Relaxed point defects in SmCN2Cl (P21/m)

Each is one defect in a periodic cell, named by the atoms that it adds and removes. Nearby atoms may have rearranged, and its site needn't be the most stable one. Unless it was free, the lattice is the bulk crystal's, which may come from another functional.

One interstitial N atom (C16Cl16N33Sm16, charge +3), loosely relaxed in r2SCAN:
81
Lattice="1.2053 -7.623 -7.3277 -1.2053 -7.623 7.3277 -9.4278 0 -7.38" pbc="T T T"
Sm -7.681 -6.664 -12.981
Cl -7.456 -8.545 -10.783
Cl -7.548 -4.76 -10.724
Sm -4.691 -8.548 -9.008
N -6.161 -10.482 -8.474
N -6.192 -6.641 -8.499
C -7.367 -10.457 -8.367
C -7.394 -6.652 -8.363
C -2.071 -6.574 -8.386
C -7.371 -2.81 -8.399
N -8.604 -10.434 -8.228
N -8.626 -6.668 -8.197
N -3.304 -6.583 -8.199
N -8.602 -2.835 -8.242
N -4.95 -8.531 -6.481
N 0.38 -8.538 -6.489
N -4.921 -12.396 -6.434
N -4.917 -4.663 -6.429
C -6.154 -12.408 -6.284
C -6.181 -8.54 -6.304
C -0.85 -8.536 -6.316
C -6.152 -4.69 -6.285
N -7.359 -12.419 -6.173
N -7.386 -8.55 -6.161
N -2.053 -8.535 -6.173
N -7.359 -4.718 -6.165
N -7.363 -0.949 -6.161
N -2.066 -4.663 -6.095
Sm -3.516 -6.647 -5.675
Sm -8.888 -2.835 -5.685
Sm -8.73 -10.543 -5.59
Sm -3.517 -10.441 -5.632
Sm -8.794 -6.6 -5.614
Sm -3.664 -3.01 -5.036
Cl -6.062 -10.465 -3.976
Cl -0.676 -10.459 -4.004
Cl -6.055 -6.592 -3.973
Cl -0.689 -6.62 -3.969
Cl -6.009 -14.261 -3.907
Cl -6.093 -2.89 -3.815
Cl -3.497 -8.538 -3.456
Cl -3.467 -12.292 -3.376
Cl -8.765 -8.55 -3.447
Cl -8.757 -4.763 -3.44
Cl -3.398 -0.861 -3.324
Cl -3.413 -4.954 -3.195
Sm -6.085 -8.463 -1.91
Sm -0.382 -8.48 -1.935
Sm -0.439 -12.452 -1.762
Sm -6.014 -12.406 -1.779
Sm -0.616 -4.756 -1.682
Sm -5.882 -4.753 -1.641
C -3.016 -10.392 -1.54
N -1.85 -10.435 -1.425
N -2.076 -14.199 -1.222
N -7.365 -10.413 -1.201
N -2.058 -6.811 -1.167
N -7.393 -6.639 -1.178
N -2.078 -2.848 -1.171
N -4.258 -10.347 -1.116
C -8.599 -6.668 -1.059
C -3.259 -6.811 -0.986
C -3.279 -2.842 -1.017
N -9.827 -6.69 -0.906
N -4.49 -6.825 -0.776
N -4.509 -2.838 -0.843
N -4.282 -9.88 0.129
C -2.087 -9.004 0.648
N -0.841 -12.302 0.832
N -3.362 -9.23 0.788
N -0.96 -8.693 0.823
N -0.827 -4.769 0.848
C -2.069 -12.299 1.045
C -2.059 -4.767 1.026
C -7.352 -8.56 1.118
N -6.115 -8.526 1.089
N -3.263 -4.76 1.169
Sm -4.796 -6.575 1.785
Cl -1.951 -6.754 3.25
Cl -1.946 -10.457 3.413
Sm -1.847 -8.559 5.602

One interstitial N atom (C16Cl16N33Sm16, charge -1), loosely relaxed in r2SCAN:
81
Lattice="1.2053 -7.623 -7.3277 -1.2053 -7.623 7.3277 -9.4278 0 -7.38" pbc="T T T"
Sm -7.655 -6.669 -13.002
Cl -7.589 -4.713 -10.894
Cl -7.533 -8.582 -10.825
Sm -4.743 -8.523 -9.055
N -8.562 -6.269 -8.852
N -6.1 -6.633 -8.628
N -6.198 -10.445 -8.542
C -7.35 -6.724 -8.472
C -7.4 -10.471 -8.392
C -2.057 -6.672 -8.37
C -7.422 -2.902 -8.418
N -8.655 -2.874 -8.261
N -8.628 -10.506 -8.222
N -3.284 -6.682 -8.189
N -8.286 -7.383 -7.713
N -4.915 -12.36 -6.496
N -4.878 -8.591 -6.456
N 0.401 -8.576 -6.485
N -4.917 -4.769 -6.475
C -6.148 -12.372 -6.332
C -0.828 -8.591 -6.313
C -6.147 -4.787 -6.308
N -7.351 -12.388 -6.205
C -6.091 -8.664 -6.2
N -2.03 -8.603 -6.173
N -7.351 -4.8 -6.162
N -2.058 -4.72 -6.179
N -7.377 -0.964 -6.212
N -7.27 -8.742 -5.946
Sm -8.881 -10.502 -5.665
Sm -8.853 -2.897 -5.699
Sm -3.48 -10.499 -5.604
Sm -3.486 -6.677 -5.624
Sm -3.54 -2.834 -5.64
Sm -8.762 -6.736 -5.486
Cl -0.786 -6.666 -4.07
Cl -5.987 -14.273 -4.021
Cl -0.687 -10.459 -3.958
Cl -6.009 -2.845 -3.966
Cl -5.952 -10.557 -3.899
Cl -6.031 -6.645 -3.949
Cl -3.375 -12.409 -3.395
Cl -8.737 -8.625 -3.353
Cl -3.481 -8.561 -3.445
Cl -8.744 -4.705 -3.401
Cl -3.447 -4.739 -3.407
Cl -3.452 -0.922 -3.425
Sm -5.932 -8.595 -1.751
Sm -0.746 -4.674 -1.844
Sm -5.907 -12.414 -1.749
Sm -0.631 -12.334 -1.746
Sm -0.455 -8.462 -1.664
Sm -5.926 -4.733 -1.734
N -2.061 -14.279 -1.191
N -7.421 -10.531 -1.215
N -2.074 -10.404 -1.219
N -2.092 -6.666 -1.225
N -7.402 -6.649 -1.218
N -2.112 -2.762 -1.181
C -3.274 -10.415 -1.058
C -3.294 -6.676 -1.076
C -8.605 -6.641 -1.076
C -3.316 -2.809 -1.042
N -4.504 -10.433 -0.864
N -4.526 -6.676 -0.904
N -9.835 -6.637 -0.906
N -4.541 -2.859 -0.865
N -0.835 -12.379 0.811
N -6.148 -8.57 0.811
N -0.786 -4.827 0.855
C -2.062 -12.358 0.996
C -7.379 -8.579 0.982
N -0.838 -8.589 0.951
C -2.014 -4.814 1.027
C -2.068 -8.566 1.078
N -3.277 -8.542 1.181
N -3.222 -4.797 1.166
Sm -4.744 -6.66 1.684
Cl -1.95 -10.418 3.361
Cl -1.855 -6.665 3.424
Sm -1.791 -8.546 5.617

One interstitial N atom (C16Cl16N33Sm16, charge -3), loosely relaxed in r2SCAN:
81
Lattice="1.2053 -7.623 -7.3277 -1.2053 -7.623 7.3277 -9.4278 0 -7.38" pbc="T T T"
Sm -7.584 -6.677 -12.937
Cl -7.598 -4.743 -10.782
Cl -7.433 -8.591 -10.712
Sm -4.784 -8.559 -9.154
N -6.246 -10.498 -8.545
N -6.154 -6.596 -8.549
C -7.447 -10.546 -8.369
C -7.352 -6.569 -8.374
C -7.403 -2.89 -8.413
C -2.126 -6.86 -8.345
N -8.667 -10.572 -8.156
N -3.351 -6.855 -8.174
N -8.579 -6.549 -8.16
N -8.637 -2.879 -8.22
N -4.923 -12.352 -6.527
N -4.959 -8.639 -6.545
N -4.869 -4.73 -6.489
C -6.18 -8.616 -6.352
N 0.413 -8.57 -6.403
C -6.148 -12.367 -6.328
C -6.104 -4.71 -6.34
N -7.345 -12.383 -6.152
N -7.381 -8.583 -6.187
C -0.818 -8.571 -6.241
N -7.302 -4.711 -6.199
N -7.362 -0.962 -6.174
N -2.021 -8.574 -6.111
C -0.81 -4.934 -5.98
Sm -3.513 -10.475 -5.661
Sm -8.837 -10.488 -5.606
Sm -3.614 -6.714 -5.609
Sm -8.799 -6.623 -5.618
N -1.949 -5.063 -5.616
Sm -8.809 -2.853 -5.615
Cl -6.017 -14.233 -3.975
Cl -6.028 -10.502 -4.006
Cl -6.091 -6.634 -4.042
Cl -6.022 -2.856 -3.963
Cl -0.627 -10.477 -3.942
Cl -0.571 -6.802 -3.771
Cl -3.381 -12.402 -3.582
Cl -3.532 -8.531 -3.551
Cl -8.683 -4.741 -3.488
Cl -3.483 -0.962 -3.504
Cl -8.719 -8.557 -3.408
Cl -3.519 -4.782 -3.311
Sm -5.978 -8.535 -1.8
Sm -5.942 -4.73 -1.791
Sm -0.615 -4.766 -1.711
Sm -5.564 -12.247 -1.616
Sm -0.569 -8.609 -1.62
Sm -1.125 -12.24 -1.517
N -2.14 -10.066 -1.315
N -2.131 -14.489 -1.171
N -7.413 -10.513 -1.247
N -2.097 -6.651 -1.169
N -7.455 -6.553 -1.219
N -2.089 -2.814 -1.197
C -3.326 -10.617 -1.061
C -3.304 -6.66 -1.057
C -3.295 -2.809 -1.07
N -4.557 -10.006 -0.987
C -8.658 -6.589 -1.047
N -4.537 -6.64 -0.903
N -4.525 -2.814 -0.898
N -9.877 -6.648 -0.834
N -3.399 -11.917 -0.724
N -6.14 -8.538 0.834
N -0.794 -4.748 0.87
N -0.831 -12.41 0.994
C -7.359 -8.565 1.011
N -0.736 -8.516 0.951
C -2.027 -4.753 1.023
C -1.969 -8.475 1.088
N -3.233 -4.756 1.127
N -3.168 -8.443 1.22
Sm -4.47 -10.554 1.296
Sm -4.754 -6.688 1.664
Cl -1.89 -10.418 3.41
Cl -1.848 -6.609 3.475
Sm -1.751 -8.542 5.637

One interstitial N atom (C16Cl16N33Sm16, charge +2, atomic moments summing to 0.7 μB), loosely relaxed in r2SCAN:
81
Lattice="1.2053 -7.623 -7.3277 -1.2053 -7.623 7.3277 -9.4278 0 -7.38" pbc="T T T"
Sm -7.542 -6.718 -12.972
Cl -7.606 -8.633 -10.711
Cl -7.473 -4.9 -10.607
Sm -4.702 -8.552 -9.077
N -6.362 -10.517 -8.495
N -6.203 -6.726 -8.491
C -7.412 -6.722 -8.392
C -2.112 -6.685 -8.407
C -7.403 -2.836 -8.384
C -7.507 -10.714 -8.271
N -8.647 -6.705 -8.261
N -8.787 -10.932 -8.242
N -3.334 -6.662 -8.192
N -8.631 -2.85 -8.207
N -9.401 -11.091 -7.006
N -4.915 -12.337 -6.468
N -4.914 -8.593 -6.483
N 0.413 -8.534 -6.468
N -4.912 -4.76 -6.485
C -6.134 -8.587 -6.276
C -0.82 -8.521 -6.311
C -6.147 -4.763 -6.315
C -6.129 -12.351 -6.218
N -2.026 -8.517 -6.189
N -7.35 -4.763 -6.189
N -1.93 -4.692 -6.218
N -7.338 -8.597 -6.106
N -7.363 -0.966 -6.146
N -7.326 -12.345 -5.999
Sm -8.876 -6.668 -5.732
Sm -3.427 -10.475 -5.645
Sm -3.539 -6.675 -5.611
Sm -8.864 -2.886 -5.646
Sm -3.584 -2.806 -5.644
Sm -8.495 -10.357 -4.971
Cl -0.75 -10.421 -4.067
Cl -0.648 -6.569 -4.034
Cl -6.017 -14.319 -3.935
Cl -5.928 -10.445 -3.88
Cl -5.975 -6.632 -3.934
Cl -6.083 -2.877 -3.896
Cl -8.856 -4.791 -3.51
Cl -3.374 -4.709 -3.477
Cl -3.434 -12.421 -3.44
Cl -3.393 -8.522 -3.434
Cl -3.454 -0.984 -3.438
Cl -8.684 -8.308 -3.247
Sm -0.801 -12.503 -2.163
Sm -0.722 -8.511 -1.793
Sm -5.962 -12.396 -1.704
Sm -5.937 -8.52 -1.709
Sm -5.87 -4.781 -1.728
Sm -0.593 -4.741 -1.727
N -2.128 -10.476 -1.356
N -2.119 -14.321 -1.258
N -2.099 -6.628 -1.266
N -7.407 -10.446 -1.218
N -2.093 -2.841 -1.213
C -3.322 -10.471 -1.14
N -7.412 -6.556 -1.142
C -3.297 -6.641 -1.085
C -3.296 -2.841 -1.07
C -8.624 -6.569 -1.032
N -4.539 -10.483 -0.891
N -4.52 -6.652 -0.877
N -9.858 -6.608 -0.894
N -4.527 -2.843 -0.884
N -0.79 -12.207 0.361
C -2.008 -12.154 0.796
N -6.141 -8.558 0.843
N -0.813 -8.523 0.783
N -0.81 -4.761 0.81
C -7.366 -8.571 1.029
C -2.037 -8.596 0.968
C -2.037 -4.78 0.991
N -3.244 -8.645 1.127
N -3.239 -4.792 1.146
Sm -4.688 -6.69 1.704
Cl -1.95 -6.826 3.262
Cl -1.724 -10.468 3.414
Sm -1.788 -8.566 5.657

One interstitial N atom (C16Cl16N33Sm16, charge -2, atomic moments summing to 0.7 μB), loosely relaxed in r2SCAN:
81
Lattice="1.2053 -7.623 -7.3277 -1.2053 -7.623 7.3277 -9.4278 0 -7.38" pbc="T T T"
Sm -7.584 -6.678 -12.941
Cl -7.57 -4.742 -10.775
Cl -7.456 -8.603 -10.717
Sm -4.758 -8.575 -9.135
N -6.172 -6.63 -8.554
N -6.208 -10.501 -8.537
C -7.409 -10.526 -8.378
C -2.115 -6.781 -8.361
C -7.372 -6.609 -8.382
C -7.402 -2.872 -8.402
N -8.634 -10.538 -8.186
N -3.34 -6.834 -8.193
N -8.597 -6.595 -8.174
N -8.634 -2.863 -8.226
N -4.909 -12.356 -6.498
N -4.947 -8.63 -6.521
N -4.922 -4.772 -6.496
N 0.412 -8.553 -6.434
C -6.135 -12.367 -6.311
C -6.17 -8.608 -6.333
C -0.82 -8.556 -6.267
C -6.151 -4.743 -6.323
N -7.372 -8.58 -6.173
N -7.35 -4.727 -6.179
N -7.365 -0.956 -6.176
N -7.335 -12.379 -6.148
N -2.022 -8.566 -6.133
N -1.911 -5.045 -5.72
Sm -8.829 -10.486 -5.616
Sm -3.502 -10.47 -5.629
Sm -3.599 -6.715 -5.6
Sm -8.806 -6.634 -5.628
Sm -8.825 -2.846 -5.622
Cl -6.015 -14.247 -3.965
Cl -6.018 -10.492 -3.98
Cl -0.663 -10.462 -3.954
Cl -6.081 -6.627 -4.009
Cl -6.021 -2.868 -3.963
Cl -0.578 -6.769 -3.801
Cl -3.391 -12.393 -3.508
Cl -3.49 -8.53 -3.515
Cl -8.772 -4.736 -3.452
Cl -3.46 -0.96 -3.456
Cl -8.736 -8.555 -3.404
Cl -3.472 -4.781 -3.343
Sm -6 -8.506 -1.81
Sm -5.901 -4.735 -1.77
Sm -5.762 -12.336 -1.682
Sm -0.594 -8.595 -1.659
Sm -0.613 -4.781 -1.72
Sm -0.831 -12.302 -1.638
N -2.049 -10.291 -1.25
N -2.116 -14.354 -1.174
N -7.405 -10.498 -1.222
N -2.1 -6.672 -1.17
N -7.44 -6.553 -1.209
N -2.083 -2.824 -1.186
C -8.644 -6.588 -1.056
C -3.288 -2.822 -1.056
C -3.297 -10.602 -1.023
N -4.453 -9.881 -0.993
C -3.307 -6.666 -1.049
N -9.868 -6.635 -0.866
N -4.538 -6.639 -0.889
N -4.517 -2.827 -0.882
N -3.765 -11.804 -0.617
N -6.141 -8.528 0.843
N -0.779 -12.408 0.93
N -0.749 -8.537 0.922
N -0.802 -4.75 0.863
C -7.361 -8.556 1.017
C -2.033 -4.756 1.026
C -1.982 -8.507 1.08
N -3.237 -4.759 1.147
N -3.179 -8.479 1.225
C -1.968 -12.546 1.273
Sm -4.559 -10.546 1.327
Sm -4.737 -6.681 1.694
Cl -1.879 -10.435 3.411
Cl -1.878 -6.638 3.435
Sm -1.785 -8.54 5.628

One interstitial Sm atom (C16Cl16N32Sm17, charge +3), loosely relaxed in r2SCAN:
81
Lattice="1.2053 -7.623 -7.3277 -1.2053 -7.623 7.3277 -9.4278 0 -7.38" pbc="T T T"
Sm -7.533 -6.569 -12.719
Cl -7.502 -4.658 -10.718
Cl -7.446 -8.577 -10.646
Sm -4.842 -8.578 -9.059
N -6.179 -10.535 -8.573
C -1.937 -6.942 -8.579
N -6.179 -6.607 -8.577
C -7.379 -10.521 -8.412
N -3.141 -6.813 -8.351
C -7.379 -6.626 -8.413
C -7.258 -3.012 -8.345
N -8.609 -10.499 -8.224
N -8.608 -6.657 -8.223
N -8.478 -3.1 -8.116
N -4.903 -12.26 -6.59
N -4.898 -4.886 -6.582
N -4.942 -8.577 -6.529
C -6.127 -12.277 -6.361
C -6.122 -4.873 -6.356
C -6.167 -8.581 -6.316
N -2.059 -4.892 -6.314
N -7.471 -0.957 -6.347
N -7.313 -12.31 -6.147
N -7.368 -8.583 -6.14
N -2.003 -8.579 -6.104
N -7.309 -4.847 -6.15
C -0.802 -8.578 -6.047
N 0.445 -8.576 -5.996
Sm -3.654 -2.987 -5.82
Sm -8.823 -10.518 -5.72
Sm -8.805 -6.643 -5.708
Sm -3.507 -10.448 -5.636
Sm -3.51 -6.717 -5.631
Sm -8.735 -2.964 -5.394
Cl -6.122 -14.209 -4.07
Cl -6.123 -2.94 -4.071
Cl -5.997 -10.444 -3.968
Cl -6.011 -6.718 -3.967
Cl -0.627 -10.522 -3.86
Cl -0.631 -6.63 -3.859
Cl -3.953 -0.955 -3.706
Cl -3.425 -12.428 -3.474
Cl -3.44 -4.741 -3.472
Cl -9.116 -8.582 -3.399
Cl -3.37 -8.578 -3.415
Cl -8.686 -4.863 -3.378
Sm -5.82 -12.408 -1.822
Sm -5.84 -8.58 -1.83
Sm -0.561 -8.572 -1.77
Sm -5.832 -4.735 -1.826
Sm -0.579 -12.39 -1.683
Sm -0.58 -4.752 -1.687
N -1.934 -14.678 -1.496
N -1.932 -2.469 -1.493
C -3.141 -2.588 -1.253
N -7.281 -10.521 -1.228
N -2.035 -10.463 -1.16
N -2.039 -6.681 -1.167
N -7.289 -6.639 -1.224
C -3.238 -10.464 -1.052
C -3.242 -6.684 -1.061
C -8.472 -6.526 -1.016
N -4.344 -2.721 -1.027
N -4.476 -10.464 -0.908
N -4.481 -6.692 -0.919
N -9.692 -6.437 -0.788
Sm 0.05 -0.963 -0.759
N -6.227 -8.581 0.747
N -0.814 -12.511 0.819
N -0.814 -4.635 0.822
C -2.053 -12.53 0.926
C -7.453 -8.582 0.875
N -0.849 -8.569 0.858
C -2.053 -4.631 0.929
N -3.264 -4.657 1.019
C -2.051 -8.562 1.085
N -3.236 -8.558 1.429
Sm -4.882 -6.553 1.487
Cl -1.895 -10.917 3.119
Cl -1.849 -6.209 3.134
Sm -2.629 -8.576 3.835

One interstitial Sm atom (C16Cl16N32Sm17, charge +2, atomic moments summing to 0.7 μB), loosely relaxed in r2SCAN:
81
Lattice="1.2053 -7.623 -7.3277 -1.2053 -7.623 7.3277 -9.4278 0 -7.38" pbc="T T T"
Sm -7.538 -6.581 -12.747
Cl -7.513 -4.663 -10.733
Cl -7.45 -8.576 -10.647
Sm -4.854 -8.575 -9.064
N -6.182 -10.542 -8.57
N -6.182 -6.596 -8.576
C -1.967 -6.907 -8.542
C -7.383 -10.53 -8.413
C -7.384 -6.613 -8.417
N -3.182 -6.801 -8.335
C -7.256 -3.022 -8.345
N -8.611 -10.508 -8.229
N -8.612 -6.645 -8.232
N -8.47 -3.127 -8.102
N -4.9 -12.284 -6.584
N -4.892 -4.868 -6.571
N -4.932 -8.575 -6.53
C -6.125 -12.284 -6.355
C -6.16 -8.578 -6.331
C -6.116 -4.868 -6.348
N -2.053 -4.889 -6.311
N -7.432 -0.961 -6.307
N -7.361 -8.58 -6.174
N -7.311 -12.299 -6.143
N -2.005 -8.582 -6.112
C -0.8 -8.58 -6.065
N -7.305 -4.857 -6.143
N 0.444 -8.578 -6.013
Sm -3.623 -2.964 -5.81
Sm -8.841 -10.502 -5.714
Sm -3.503 -10.452 -5.653
Sm -8.82 -6.654 -5.71
Sm -3.501 -6.714 -5.646
Sm -8.736 -2.951 -5.419
Cl -6.135 -14.196 -4.071
Cl -6.134 -2.955 -4.067
Cl -5.988 -10.446 -3.974
Cl -5.998 -6.718 -3.971
Cl -0.623 -10.519 -3.861
Cl -0.632 -6.634 -3.866
Cl -4.005 -0.961 -3.687
Cl -3.43 -12.431 -3.477
Cl -9.047 -8.577 -3.47
Cl -3.445 -4.737 -3.469
Cl -3.373 -8.582 -3.419
Cl -8.687 -4.857 -3.387
Sm -5.817 -12.414 -1.812
Sm -5.847 -8.584 -1.831
Sm -0.561 -8.569 -1.753
Sm -5.835 -4.738 -1.819
Sm -0.58 -12.405 -1.688
Sm -0.586 -4.742 -1.697
N -1.963 -14.619 -1.428
N -1.966 -2.52 -1.43
N -7.281 -10.52 -1.238
N -2.034 -10.477 -1.17
N -2.042 -6.669 -1.179
N -7.289 -6.647 -1.23
C -3.175 -2.62 -1.219
C -3.236 -10.472 -1.059
C -3.244 -6.679 -1.067
C -8.47 -6.525 -1.011
N -4.389 -2.736 -1.012
N -4.474 -10.469 -0.912
N -4.481 -6.692 -0.922
N -9.684 -6.421 -0.769
Sm 0.074 -0.969 -0.822
N -6.195 -8.586 0.732
N -0.809 -12.496 0.827
N -0.819 -8.568 0.812
N -0.81 -4.645 0.825
C -2.047 -12.52 0.932
C -7.42 -8.586 0.891
C -2.049 -4.638 0.931
N -3.26 -4.661 1.018
C -2.025 -8.564 1.077
N -3.214 -8.56 1.384
Sm -4.853 -6.579 1.502
Cl -1.914 -10.901 3.137
Cl -1.856 -6.205 3.148
Sm -2.671 -8.546 3.893

One interstitial C atom (C17Cl16N32Sm16, charge +4), loosely relaxed in r2SCAN:
81
Lattice="1.2053 -7.623 -7.3277 -1.2053 -7.623 7.3277 -9.4278 0 -7.38" pbc="T T T"
Sm -7.485 -6.734 -12.991
Cl -7.563 -8.588 -10.794
Cl -7.467 -4.906 -10.592
Sm -4.707 -8.565 -9.027
N -9.043 -10.481 -8.451
N -6.216 -6.733 -8.471
N -6.577 -10.485 -8.449
C -7.426 -6.772 -8.378
C -2.081 -6.648 -8.393
C -7.372 -2.858 -8.374
C -7.754 -10.481 -8.291
N -8.663 -6.794 -8.244
N -3.308 -6.663 -8.191
N -8.603 -2.862 -8.201
N -4.942 -12.344 -6.464
N -4.943 -8.619 -6.465
N 0.423 -8.521 -6.476
N -4.874 -4.707 -6.472
C -0.811 -8.514 -6.316
C -6.106 -4.728 -6.303
C -6.161 -12.339 -6.246
C -6.162 -8.628 -6.248
N -2.016 -8.518 -6.184
N -7.311 -4.75 -6.175
N -7.311 -0.974 -6.174
N -7.366 -12.327 -6.067
N -7.367 -8.641 -6.068
N -1.954 -4.696 -6.15
Sm -8.696 -6.613 -5.663
Sm -8.855 -2.861 -5.691
Sm -3.412 -10.488 -5.635
Sm -3.534 -6.694 -5.628
Sm -3.606 -2.861 -5.425
Sm -8.55 -10.486 -5.051
Cl -0.72 -10.482 -4.129
Cl -0.627 -6.464 -4.125
Cl -5.986 -6.648 -3.955
Cl -5.989 -14.317 -3.941
Cl -5.923 -10.482 -3.873
Cl -6.056 -2.857 -3.85
Cl -8.77 -4.752 -3.472
Cl -3.364 -12.396 -3.415
Cl -3.366 -8.569 -3.42
Cl -3.409 -4.779 -3.405
Cl -3.405 -0.939 -3.4
Cl -8.674 -8.441 -3.273
Sm -0.67 -12.589 -2.197
Sm -0.679 -8.376 -2.194
Sm -5.982 -12.436 -1.728
Sm -5.986 -8.518 -1.738
Sm -5.917 -4.781 -1.702
Sm -0.604 -4.746 -1.654
N -2.083 -14.253 -1.228
N -7.373 -10.479 -1.195
N -1.868 -10.484 -1.207
N -2.081 -6.706 -1.224
N -2.105 -2.855 -1.159
C -3.285 -6.693 -1.066
C -8.631 -6.569 -1.05
N -7.42 -6.606 -1.142
N -4.327 -10.483 -0.966
C -3.134 -10.483 -1.002
C -3.31 -2.859 -1.036
N -4.512 -6.684 -0.867
N -9.869 -6.552 -0.916
N -4.545 -2.862 -0.863
C -0.782 -10.482 -0.192
N -0.824 -11.704 0.655
N -0.829 -9.26 0.654
C -2.04 -8.937 0.95
N -6.078 -8.635 0.857
N -0.782 -4.811 0.854
C -2.036 -12.027 0.95
C -7.31 -8.616 1.025
C -2.016 -4.83 1.013
N -3.22 -4.834 1.145
N -3.164 -8.645 1.175
Sm -4.743 -6.65 1.697
Cl -1.829 -6.881 3.2
Cl -1.765 -10.482 3.499
Sm -1.802 -8.587 5.673

One interstitial C atom (C17Cl16N32Sm16, charge +3, atomic moments summing to 0.7 μB), relaxed in r2SCAN:
81
Lattice="1.2053 -7.623 -7.3277 -1.2053 -7.623 7.3277 -9.4278 0 -7.38" pbc="T T T"
Sm -7.53 -6.688 -13.006
Cl -7.57 -8.566 -10.782
Cl -7.492 -4.871 -10.619
Sm -4.73 -8.553 -9.041
N -6.55 -10.502 -8.465
N -6.207 -6.686 -8.486
N -9.011 -10.537 -8.45
C -7.414 -6.738 -8.382
C -2.072 -6.673 -8.396
C -7.351 -2.854 -8.365
C -7.728 -10.522 -8.303
N -8.654 -6.777 -8.238
N -3.296 -6.672 -8.184
N -8.583 -2.861 -8.197
N -4.942 -12.329 -6.474
N -4.959 -8.607 -6.468
N 0.415 -8.524 -6.476
N -4.865 -4.717 -6.479
C -6.16 -12.327 -6.251
C -6.181 -8.618 -6.263
C -0.818 -8.519 -6.311
C -6.096 -4.739 -6.306
N -2.022 -8.522 -6.171
N -7.301 -4.76 -6.17
N -7.339 -0.928 -6.161
N -7.364 -12.317 -6.072
N -7.388 -8.634 -6.097
N -1.913 -4.77 -6.135
Sm -8.727 -6.614 -5.685
Sm -8.828 -2.849 -5.672
Sm -3.441 -10.478 -5.641
Sm -3.532 -6.683 -5.612
Sm -3.566 -2.818 -5.53
Sm -8.615 -10.468 -5.113
Cl -0.71 -10.466 -4.118
Cl -0.646 -6.511 -4.072
Cl -5.99 -14.277 -3.917
Cl -5.944 -10.462 -3.873
Cl -5.971 -6.674 -3.936
Cl -6.066 -2.847 -3.875
Cl -8.76 -4.775 -3.487
Cl -3.366 -12.377 -3.405
Cl -3.349 -8.584 -3.39
Cl -3.41 -4.744 -3.43
Cl -3.43 -0.953 -3.407
Cl -8.679 -8.449 -3.291
Sm -0.674 -12.6 -2.212
Sm -0.674 -8.427 -2.101
Sm -5.879 -12.384 -1.704
Sm -5.896 -8.545 -1.687
Sm -5.922 -4.766 -1.716
Sm -0.594 -4.741 -1.672
N -2.077 -14.294 -1.247
N -1.859 -10.695 -1.208
N -7.351 -10.472 -1.177
N -2.074 -6.676 -1.222
N -7.41 -6.616 -1.158
N -2.105 -2.854 -1.166
C -3.277 -6.657 -1.059
C -8.619 -6.587 -1.06
C -3.311 -2.851 -1.042
N -4.282 -10.414 -0.859
N -9.858 -6.573 -0.923
N -4.502 -6.648 -0.861
N -4.546 -2.849 -0.87
C -3.048 -10.327 -0.734
C -0.78 -10.549 -0.225
N -0.968 -9.333 0.557
N -0.774 -11.792 0.697
C -2.295 -9.128 0.671
N -0.779 -4.787 0.848
N -6.11 -8.577 0.874
C -1.988 -12.117 0.97
C -7.339 -8.562 1.039
C -2.013 -4.799 1.017
N -3.191 -8.516 1.236
N -3.215 -4.799 1.16
Sm -4.723 -6.651 1.726
Cl -1.837 -6.898 3.178
Cl -1.799 -10.468 3.484
Sm -1.79 -8.604 5.663

Cl in place of one N atom (C16Cl17N31Sm16, charge +2), loosely relaxed in r2SCAN:
80
Lattice="1.2053 -7.623 -7.3277 -1.2053 -7.623 7.3277 -9.4278 0 -7.38" pbc="T T T"
Sm -7.626 -6.667 -12.956
Cl -7.652 -8.548 -10.748
Cl -7.652 -4.795 -10.745
Sm -4.57 -8.639 -9.126
N -6.207 -10.395 -8.548
N -6.024 -6.666 -8.519
C -7.414 -10.391 -8.424
C -7.175 -6.672 -8.374
C -2.036 -6.669 -8.378
C -7.411 -2.944 -8.423
N -8.651 -10.403 -8.268
N -8.648 -2.94 -8.267
N -3.269 -6.672 -8.223
Cl -8.746 -6.682 -8.14
N -4.928 -12.379 -6.514
N 0.411 -8.597 -6.457
N -4.916 -8.537 -6.518
N -4.918 -4.796 -6.515
C -6.158 -12.373 -6.324
C -0.82 -8.608 -6.294
C -6.138 -8.512 -6.313
C -6.14 -4.829 -6.312
N -7.359 -12.367 -6.17
N -2.026 -8.616 -6.161
N -7.346 -8.463 -6.167
N -7.348 -4.884 -6.165
N -2.028 -4.727 -6.166
N -7.36 -0.978 -6.172
Sm -8.822 -10.446 -5.708
Sm -3.454 -6.671 -5.652
Sm -8.824 -2.901 -5.714
Sm -3.511 -10.514 -5.634
Sm -3.513 -2.832 -5.631
Sm -8.79 -6.674 -5.246
Cl -0.705 -10.617 -4.017
Cl -6.003 -10.468 -3.971
Cl -0.751 -6.665 -4.016
Cl -6.006 -2.869 -3.975
Cl -6.064 -14.295 -3.926
Cl -5.988 -6.669 -3.927
Cl -3.427 -0.926 -3.455
Cl -3.427 -12.413 -3.449
Cl -3.423 -8.622 -3.405
Cl -3.422 -4.721 -3.407
Cl -8.699 -8.651 -3.321
Cl -8.699 -4.687 -3.324
Sm -0.85 -8.762 -1.988
Sm -0.853 -4.574 -1.963
Sm -5.777 -12.319 -1.797
Sm -0.537 -12.42 -1.667
Sm -5.962 -8.565 -1.74
Sm -5.957 -4.766 -1.746
N -2.032 -6.677 -1.28
N -2.037 -14.29 -1.168
N -7.41 -10.559 -1.221
N -2.102 -10.575 -1.209
N -7.378 -6.665 -1.187
N -2.103 -2.753 -1.206
C -3.302 -10.516 -1.059
C -3.241 -6.675 -1.105
C -3.304 -2.817 -1.059
C -8.577 -6.667 -1.031
N -4.524 -10.46 -0.883
N -9.805 -6.671 -0.853
N -4.468 -6.675 -0.928
N -4.526 -2.878 -0.885
N -6.133 -8.579 0.814
N -0.796 -12.356 0.869
N -0.774 -8.473 0.903
N -0.776 -4.859 0.879
C -2.027 -12.353 1.031
C -7.363 -8.591 1.003
C -2.009 -8.502 1.03
C -2.011 -4.84 1.016
N -3.22 -8.543 1.136
N -3.222 -4.806 1.125
Sm -4.735 -6.673 1.645
Cl -1.91 -10.351 3.315
Cl -1.85 -6.667 3.467
Sm -1.745 -8.54 5.657
